Relaxed structures from a DFT study of one Ag atom on free-standing monolayer 1H-MoSe2 with one Se vacancy in the upper face

They can include metastable forms and reference structures, such as a clean host or a free molecule. Learned potentials proposed many of the starting structures, and made any amorphous part.

A slab (AgMo27Se53, net moment 1 μB), relaxed in r2SCAN+rVV10:
81
Lattice="14.8664 8.5831 0 -14.8664 8.5831 0 0 0 17" pbc="T T F"
Se 1.67 14.275 6.647
Se 1.658 2.845 6.684
Se -4.959 2.865 6.715
Se -1.67 2.886 6.65
Se 4.951 2.859 6.733
Se -9.907 5.72 6.713
Se -6.61 5.728 6.721
Se -3.313 5.734 6.713
Se 0 5.728 6.71
Se 3.306 5.712 6.727
Se 6.607 5.718 6.733
Se 9.911 5.723 6.72
Se -11.576 8.597 6.687
Se -8.269 8.591 6.728
Se -4.964 8.591 6.73
Se -1.657 8.588 6.719
Se 1.657 8.579 6.719
Se 4.96 8.574 6.731
Se 8.26 8.583 6.723
Se 11.555 8.589 6.674
Se -6.613 11.446 6.732
Se -3.307 11.444 6.719
Se 0.001 11.438 6.712
Se 3.312 11.43 6.714
Se 6.61 11.439 6.722
Se -1.658 14.292 6.667
Se -0.014 17.156 6.651
Mo 1.603 0.934 8.316
Mo -1.636 1.003 8.278
Mo -0.008 3.791 8.34
Mo 11.587 6.69 8.349
Mo 0.043 15.237 8.27
Mo 3.278 15.264 8.343
Mo -6.608 3.819 8.377
Mo -3.294 3.818 8.36
Mo 3.286 3.798 8.381
Mo 6.603 3.813 8.393
Mo -8.265 6.679 8.378
Mo -4.959 6.679 8.382
Mo -1.656 6.676 8.37
Mo 1.652 6.671 8.376
Mo 4.953 6.667 8.39
Mo 8.265 6.678 8.384
Mo -9.935 9.533 8.382
Mo -6.618 9.54 8.39
Mo -3.304 9.543 8.382
Mo 0.002 9.534 8.373
Mo 3.305 9.533 8.382
Mo 6.614 9.535 8.386
Mo 9.925 9.539 8.366
Mo -4.952 12.402 8.382
Mo -1.646 12.407 8.361
Mo 1.66 12.403 8.358
Mo 4.953 12.395 8.373
Se -1.624 2.833 10.01
Se 1.598 2.805 10.009
Se -4.945 2.863 10.023
Se 4.941 2.854 10.043
Se -6.613 5.724 10.038
Se -3.3 5.716 10.03
Se -0.004 5.699 10.013
Se 3.291 5.707 10.04
Se 6.613 5.723 10.047
Se 9.94 5.738 10.024
Se -11.644 8.57 10.007
Se -8.28 8.581 10.041
Se -4.957 8.587 10.041
Se -1.649 8.581 10.033
Se 1.649 8.578 10.036
Se 4.957 8.581 10.042
Se 8.281 8.587 10.037
Se 11.645 8.601 9.989
Se -6.604 11.449 10.046
Se 6.607 11.448 10.036
Se -3.29 11.459 10.034
Se 0.005 11.452 10.019
Se 3.298 11.451 10.03
Se 1.636 14.341 10.007
Se 4.932 14.314 10.016
Se -1.598 14.362 9.988
Ag -0.034 17.145 10.353

A slab (AgMo27Se53, net moment 1 μB), relaxed in r2SCAN+rVV10:
81
Lattice="14.8664 8.5831 0 -14.8664 8.5831 0 0 0 17" pbc="T T F"
Se 11.546 8.567 6.648
Se 1.677 2.835 6.687
Se -4.943 2.853 6.708
Se -1.645 2.879 6.651
Se -9.885 5.706 6.71
Se -6.584 5.715 6.718
Se -3.288 5.721 6.715
Se 0.021 5.712 6.717
Se 3.321 5.701 6.728
Se 6.621 5.706 6.728
Se -14.859 8.581 6.651
Se -11.53 8.58 6.665
Se -8.234 8.576 6.72
Se -4.932 8.58 6.732
Se -1.631 8.577 6.73
Se 1.67 8.57 6.73
Se 4.967 8.565 6.732
Se 8.264 8.568 6.715
Se -9.892 11.431 6.725
Se -6.586 11.433 6.728
Se -3.276 11.439 6.729
Se 0.02 11.435 6.728
Se 3.319 11.427 6.722
Se 6.623 11.427 6.718
Se -4.938 14.29 6.717
Se -1.615 14.297 6.689
Se 1.665 14.284 6.671
Mo 0.014 3.776 8.346
Mo -11.562 6.677 8.341
Mo -13.191 9.468 8.3
Mo 13.195 9.537 8.255
Mo -3.265 15.266 8.345
Mo 0.061 15.283 8.307
Mo -6.591 3.804 8.371
Mo -3.28 3.801 8.355
Mo 3.313 3.784 8.376
Mo -8.239 6.667 8.373
Mo -4.934 6.665 8.382
Mo -1.633 6.661 8.378
Mo 1.669 6.657 8.383
Mo 4.969 6.655 8.389
Mo 8.279 6.666 8.377
Mo -9.903 9.515 8.371
Mo -6.589 9.528 8.387
Mo -3.279 9.534 8.39
Mo 0.022 9.528 8.388
Mo 3.318 9.526 8.388
Mo 6.624 9.523 8.382
Mo 9.932 9.519 8.355
Mo -8.24 12.382 8.386
Mo -4.931 12.39 8.383
Mo -1.621 12.406 8.378
Mo 1.671 12.403 8.374
Mo 4.971 12.385 8.373
Se -1.615 2.791 9.992
Se 1.631 2.767 9.994
Se -9.909 5.721 10.013
Se -6.591 5.709 10.033
Se -3.28 5.695 10.031
Se 0.017 5.679 10.022
Se 3.312 5.689 10.041
Se 6.631 5.709 10.041
Se -11.593 8.55 10.017
Se -8.251 8.569 10.035
Se -4.934 8.573 10.043
Se -1.629 8.567 10.043
Se 1.669 8.565 10.045
Se 4.973 8.569 10.043
Se 8.291 8.574 10.031
Se 11.634 8.581 9.997
Se -9.9 11.421 10.034
Se -6.584 11.436 10.044
Se 0.024 11.447 10.037
Se 3.319 11.445 10.037
Se 6.625 11.436 10.034
Se 9.937 11.427 10.015
Se -3.272 11.452 10.042
Se -4.912 14.311 10.02
Se -1.587 14.371 9.997
Se 1.662 14.353 10.015
Ag -0.005 0.01 10.352

A slab (AgMo27Se53, net moment 1 μB), relaxed in r2SCAN+rVV10:
81
Lattice="14.8664 8.5831 0 -14.8664 8.5831 0 0 0 17" pbc="T T F"
Ag 13.15 7.592 5.835
Se -1.669 2.893 7.749
Se 14.851 8.576 7.699
Se 1.67 14.275 7.75
Se -4.968 2.88 7.826
Se 1.669 2.856 7.78
Se 4.959 2.864 7.839
Se -9.898 5.72 7.821
Se -6.607 5.73 7.843
Se -3.31 5.731 7.836
Se 0.004 5.734 7.822
Se 3.308 5.719 7.841
Se 9.902 5.717 7.823
Se -11.559 8.601 7.779
Se -8.26 8.589 7.841
Se -1.655 8.582 7.844
Se 1.658 8.58 7.843
Se 8.24 8.583 7.833
Se 11.55 8.596 7.78
Se -3.313 11.429 7.833
Se 0.009 11.424 7.827
Se 3.308 11.435 7.836
Se 6.604 11.443 7.843
Se -1.646 14.289 7.782
Se 6.602 5.72 7.85
Se -4.961 8.583 7.854
Se 4.952 8.578 7.853
Se -6.612 11.441 7.85
Mo 1.582 0.911 9.375
Mo -1.595 0.992 9.352
Mo -0.002 3.788 9.437
Mo 11.58 6.686 9.446
Mo 0.064 15.293 9.353
Mo 3.28 15.27 9.436
Mo -6.609 3.821 9.496
Mo -3.291 3.805 9.472
Mo 3.292 3.797 9.483
Mo 6.604 3.813 9.506
Mo -8.265 6.681 9.495
Mo -4.956 6.673 9.506
Mo -1.651 6.668 9.492
Mo 1.653 6.669 9.495
Mo 4.951 6.669 9.51
Mo 8.267 6.679 9.493
Mo -9.933 9.536 9.482
Mo -6.615 9.537 9.51
Mo -3.304 9.538 9.504
Mo 0.004 9.533 9.496
Mo 3.301 9.539 9.506
Mo 6.608 9.536 9.504
Mo 9.909 9.55 9.463
Mo -4.949 12.403 9.493
Mo -1.642 12.39 9.463
Mo 1.649 12.415 9.472
Mo 4.949 12.403 9.491
Se -1.597 2.791 11.105
Se 1.592 2.76 11.091
Se -4.94 2.854 11.137
Se -9.946 5.745 11.127
Se -3.292 5.698 11.149
Se 0.001 5.68 11.128
Se 9.948 5.744 11.133
Se -11.679 8.581 11.091
Se 8.286 8.592 11.148
Se 11.67 8.612 11.062
Se -3.283 11.464 11.149
Se 0.001 11.461 11.137
Se 3.288 11.467 11.149
Se -1.573 14.385 11.061
Se 1.62 14.389 11.106
Se 4.935 2.849 11.151
Se -6.616 5.724 11.159
Se 3.289 5.695 11.156
Se 6.616 5.725 11.161
Se -8.29 8.585 11.156
Se -4.956 8.583 11.165
Se -1.647 8.576 11.155
Se 1.649 8.576 11.159
Se 4.954 8.583 11.165
Se -6.601 11.451 11.161
Se 6.603 11.452 11.155

A slab (AgMo27Se53, net moment 1 μB), relaxed in r2SCAN+rVV10:
81
Lattice="14.8664 8.5831 0 -14.8664 8.5831 0 0 0 17" pbc="T T F"
Ag -0.003 15.217 5.871
Se -0.014 0.032 7.639
Se -1.681 2.887 7.716
Se 1.668 2.857 7.738
Se -11.565 8.612 7.74
Se 11.546 8.608 7.728
Se -1.697 14.272 7.715
Se 1.707 14.259 7.702
Se -4.965 2.873 7.794
Se 4.959 2.867 7.802
Se -9.882 5.723 7.781
Se -6.6 5.728 7.809
Se -3.312 5.731 7.801
Se -0.001 5.73 7.784
Se 3.306 5.716 7.806
Se 6.598 5.721 7.814
Se 9.886 5.725 7.784
Se -8.257 8.591 7.804
Se -4.962 8.584 7.818
Se -1.659 8.58 7.804
Se 1.658 8.575 7.803
Se 4.958 8.574 7.817
Se 8.249 8.586 7.799
Se -6.613 11.445 7.813
Se -3.318 11.429 7.793
Se 0 11.423 7.774
Se 3.32 11.42 7.79
Se 6.611 11.441 7.807
Mo 1.567 0.923 9.337
Mo -1.596 0.977 9.311
Mo 0.042 15.29 9.286
Mo -3.293 3.807 9.439
Mo -0.006 3.782 9.398
Mo 3.287 3.794 9.447
Mo -11.575 6.698 9.389
Mo 11.572 6.708 9.392
Mo -9.933 9.539 9.442
Mo 9.923 9.543 9.432
Mo -1.641 12.4 9.416
Mo 1.65 12.398 9.416
Mo 4.951 12.404 9.449
Mo -6.606 3.819 9.463
Mo 6.602 3.816 9.47
Mo -8.259 6.682 9.458
Mo -4.954 6.675 9.472
Mo -1.653 6.669 9.455
Mo 1.649 6.665 9.456
Mo 4.949 6.667 9.475
Mo 8.259 6.681 9.459
Mo -6.615 9.54 9.473
Mo -3.304 9.541 9.466
Mo 0.001 9.536 9.45
Mo 3.303 9.534 9.465
Mo 6.61 9.537 9.469
Mo -4.949 12.409 9.454
Se -11.682 8.583 11.047
Se 11.677 8.607 11.033
Se -1.579 14.401 11.007
Se 1.609 14.386 11.03
Se -1.601 2.781 11.062
Se 1.584 2.761 11.059
Se 4.933 2.848 11.114
Se -4.938 2.853 11.104
Se -9.947 5.748 11.086
Se -6.613 5.725 11.125
Se -3.291 5.7 11.116
Se -0.002 5.676 11.089
Se 3.284 5.694 11.119
Se 6.612 5.724 11.128
Se 9.951 5.755 11.09
Se -8.29 8.588 11.118
Se -4.955 8.588 11.129
Se -1.646 8.579 11.115
Se 1.645 8.577 11.116
Se 4.954 8.582 11.128
Se 8.288 8.591 11.114
Se -6.6 11.456 11.124
Se -3.281 11.473 11.105
Se 0.002 11.467 11.089
Se 3.285 11.465 11.103
Se 6.6 11.454 11.119

A slab (AgMo27Se53, net moment 1 μB), relaxed in r2SCAN+rVV10:
81
Lattice="14.8664 8.5831 0 -14.8664 8.5831 0 0 0 17" pbc="T T F"
Ag -13.266 9.503 5.868
Se -1.704 2.888 7.701
Se 14.79 8.54 7.656
Se 11.515 8.577 7.733
Se 1.649 14.247 7.701
Se -1.682 14.268 7.733
Se 1.636 2.849 7.765
Se 4.945 2.855 7.803
Se -6.628 5.716 7.807
Se -3.338 5.732 7.796
Se -0.027 5.739 7.78
Se 3.291 5.711 7.807
Se 6.589 5.711 7.819
Se 9.887 5.709 7.795
Se -11.581 8.576 7.765
Se -8.275 8.578 7.807
Se -4.981 8.582 7.82
Se -1.68 8.583 7.808
Se 1.636 8.569 7.808
Se 4.941 8.562 7.82
Se 8.235 8.568 7.805
Se -6.626 11.435 7.819
Se -3.329 11.431 7.805
Se -0.022 11.419 7.79
Se 3.294 11.41 7.796
Se 6.593 11.42 7.808
Se 9.878 11.438 7.79
Se 4.956 14.274 7.78
Mo -1.633 0.985 9.299
Mo 0.037 15.26 9.299
Mo 1.519 0.877 9.364
Mo -3.317 3.802 9.427
Mo -0.043 3.79 9.392
Mo 3.28 3.785 9.445
Mo 11.571 6.681 9.41
Mo -9.949 9.531 9.445
Mo 9.905 9.529 9.437
Mo -1.662 12.398 9.437
Mo 1.634 12.393 9.427
Mo 3.261 15.234 9.392
Mo 6.584 3.802 9.472
Mo -8.29 6.667 9.457
Mo -4.98 6.669 9.469
Mo -1.678 6.668 9.453
Mo 1.629 6.654 9.457
Mo 4.933 6.655 9.477
Mo 8.25 6.666 9.466
Mo -6.637 9.528 9.477
Mo -3.325 9.535 9.473
Mo -0.018 9.525 9.46
Mo 3.285 9.52 9.469
Mo 6.595 9.519 9.473
Mo -4.969 12.395 9.466
Mo 4.935 12.38 9.453
Mo 8.239 12.388 9.46
Se 1.553 2.753 11.047
Se -11.706 8.551 11.047
Se 11.664 8.6 11.035
Se -1.587 14.386 11.035
Se -1.632 2.785 11.056
Se 4.914 2.837 11.118
Se -6.638 5.712 11.121
Se -3.318 5.692 11.11
Se -0.029 5.673 11.088
Se 3.267 5.68 11.119
Se 6.597 5.71 11.13
Se 9.936 5.737 11.103
Se -8.314 8.573 11.119
Se -4.978 8.576 11.132
Se -1.669 8.57 11.121
Se 1.628 8.562 11.121
Se 4.937 8.567 11.132
Se 8.273 8.576 11.12
Se -6.623 11.441 11.13
Se 3.27 11.448 11.11
Se 6.587 11.436 11.121
Se 9.911 11.429 11.1
Se -3.303 11.461 11.12
Se -0.013 11.453 11.1
Se 4.899 14.305 11.088
Se 1.595 14.361 11.056

A slab (AgMo27Se53, net moment 1 μB), relaxed in r2SCAN+rVV10:
81
Lattice="14.8664 8.5831 0 -14.8664 8.5831 0 0 0 17" pbc="T T F"
Ag -13.196 7.63 5.832
Se -1.682 2.899 7.744
Se -0.021 17.15 7.698
Se 1.657 2.844 7.785
Se -4.968 2.869 7.827
Se 4.961 2.872 7.843
Se -9.896 5.717 7.82
Se -6.606 5.729 7.843
Se -3.315 5.739 7.832
Se -0.002 5.736 7.82
Se 3.304 5.709 7.846
Se 9.903 5.722 7.829
Se -11.58 8.61 7.802
Se -8.253 8.591 7.841
Se -1.659 8.587 7.843
Se 1.655 8.576 7.843
Se 8.252 8.581 7.838
Se 11.54 8.593 7.772
Se -3.307 11.445 7.84
Se -0.007 11.425 7.825
Se 3.316 11.419 7.832
Se 6.609 11.436 7.843
Se -1.661 14.291 7.768
Se 1.667 14.27 7.756
Se 6.605 5.721 7.854
Se -4.958 8.593 7.855
Se 4.958 8.569 7.855
Se -6.609 11.448 7.854
Mo -1.607 0.994 9.338
Mo 0.043 15.282 9.349
Mo 1.545 0.914 9.396
Mo -0.011 3.789 9.434
Mo 11.587 6.693 9.445
Mo 3.284 15.262 9.441
Mo -6.609 3.818 9.496
Mo -3.297 3.813 9.468
Mo 3.284 3.785 9.488
Mo 6.604 3.816 9.511
Mo -8.267 6.682 9.493
Mo -4.957 6.68 9.505
Mo -1.656 6.673 9.49
Mo 1.647 6.664 9.495
Mo 4.95 6.662 9.513
Mo 8.265 6.679 9.501
Mo -9.921 9.544 9.482
Mo -6.614 9.541 9.511
Mo -3.302 9.546 9.507
Mo 0 9.534 9.495
Mo 3.304 9.53 9.504
Mo 6.611 9.532 9.507
Mo 9.923 9.541 9.471
Mo -4.949 12.408 9.5
Mo -1.639 12.415 9.472
Mo 1.651 12.393 9.464
Mo 4.95 12.399 9.488
Se -1.612 2.791 11.093
Se 1.571 2.765 11.105
Se -4.938 2.856 11.136
Se -3.296 5.703 11.148
Se -0.007 5.68 11.126
Se 9.952 5.75 11.137
Se -11.679 8.581 11.085
Se 11.68 8.613 11.068
Se 0.004 11.462 11.137
Se 3.289 11.458 11.146
Se 4.922 14.322 11.127
Se -1.578 14.399 11.078
Se 1.614 14.37 11.092
Se 4.934 2.848 11.156
Se -6.616 5.725 11.157
Se 3.283 5.689 11.157
Se 6.614 5.723 11.168
Se -8.288 8.587 11.157
Se -4.955 8.588 11.166
Se -1.649 8.578 11.156
Se 1.646 8.573 11.157
Se 4.955 8.577 11.166
Se 8.29 8.589 11.154
Se 6.603 11.449 11.154
Se -6.601 11.454 11.166
Se -3.282 11.473 11.152

A slab (Mo27Se53), relaxed in r2SCAN+rVV10:
80
Lattice="14.8664 8.5831 0 -14.8664 8.5831 0 0 0 17" pbc="T T F"
Se -0.001 0 6.751
Se -1.665 2.838 6.867
Se 1.664 2.838 6.867
Se -4.958 2.862 6.921
Se 4.957 2.862 6.923
Se -9.913 5.723 6.912
Se -6.608 5.724 6.933
Se -3.307 5.717 6.927
Se -0.001 5.721 6.912
Se 3.305 5.716 6.927
Se 6.606 5.724 6.933
Se 9.911 5.723 6.912
Se -11.577 8.606 6.867
Se -8.264 8.588 6.927
Se -4.956 8.583 6.941
Se -1.654 8.582 6.932
Se 1.653 8.582 6.933
Se 4.955 8.583 6.941
Se 8.262 8.588 6.927
Se 11.576 8.605 6.866
Se -6.607 11.443 6.933
Se -3.299 11.445 6.927
Se -0.001 11.442 6.921
Se 3.297 11.445 6.926
Se 6.605 11.443 6.932
Se -1.627 14.306 6.866
Se 1.626 14.306 6.866
Mo -1.568 0.904 8.468
Mo 1.565 0.904 8.468
Mo -0.001 3.769 8.528
Mo -11.603 6.699 8.528
Mo 11.602 6.699 8.528
Mo -0.001 15.357 8.468
Mo -6.606 3.814 8.587
Mo -3.291 3.791 8.568
Mo 3.29 3.791 8.569
Mo 6.605 3.814 8.588
Mo -8.271 6.68 8.581
Mo -4.953 6.669 8.593
Mo -1.651 6.664 8.581
Mo 1.649 6.663 8.581
Mo 4.952 6.669 8.593
Mo 8.27 6.681 8.581
Mo -9.939 9.537 8.569
Mo -6.615 9.538 8.593
Mo -3.3 9.543 8.593
Mo -0.001 9.539 8.587
Mo 3.299 9.543 8.592
Mo 6.614 9.538 8.593
Mo 9.937 9.537 8.568
Mo -4.946 12.405 8.581
Mo -1.639 12.421 8.568
Mo 1.638 12.421 8.568
Mo 4.945 12.405 8.581
Se -1.596 2.759 10.181
Se 1.594 2.758 10.181
Se -4.939 2.851 10.235
Se 4.938 2.851 10.236
Se -9.957 5.747 10.215
Se -6.618 5.723 10.244
Se -3.292 5.694 10.239
Se -0.001 5.67 10.215
Se 3.29 5.694 10.239
Se 6.617 5.724 10.244
Se 9.956 5.748 10.215
Se -11.681 8.585 10.181
Se -8.291 8.586 10.239
Se -4.956 8.583 10.249
Se -1.649 8.574 10.243
Se 1.647 8.574 10.243
Se 4.955 8.583 10.248
Se 8.289 8.586 10.239
Se 11.679 8.585 10.181
Se -6.602 11.452 10.244
Se -3.286 11.469 10.239
Se -0.001 11.464 10.234
Se 3.285 11.469 10.239
Se 6.601 11.452 10.243
Se -1.592 14.405 10.181
Se 1.591 14.405 10.18
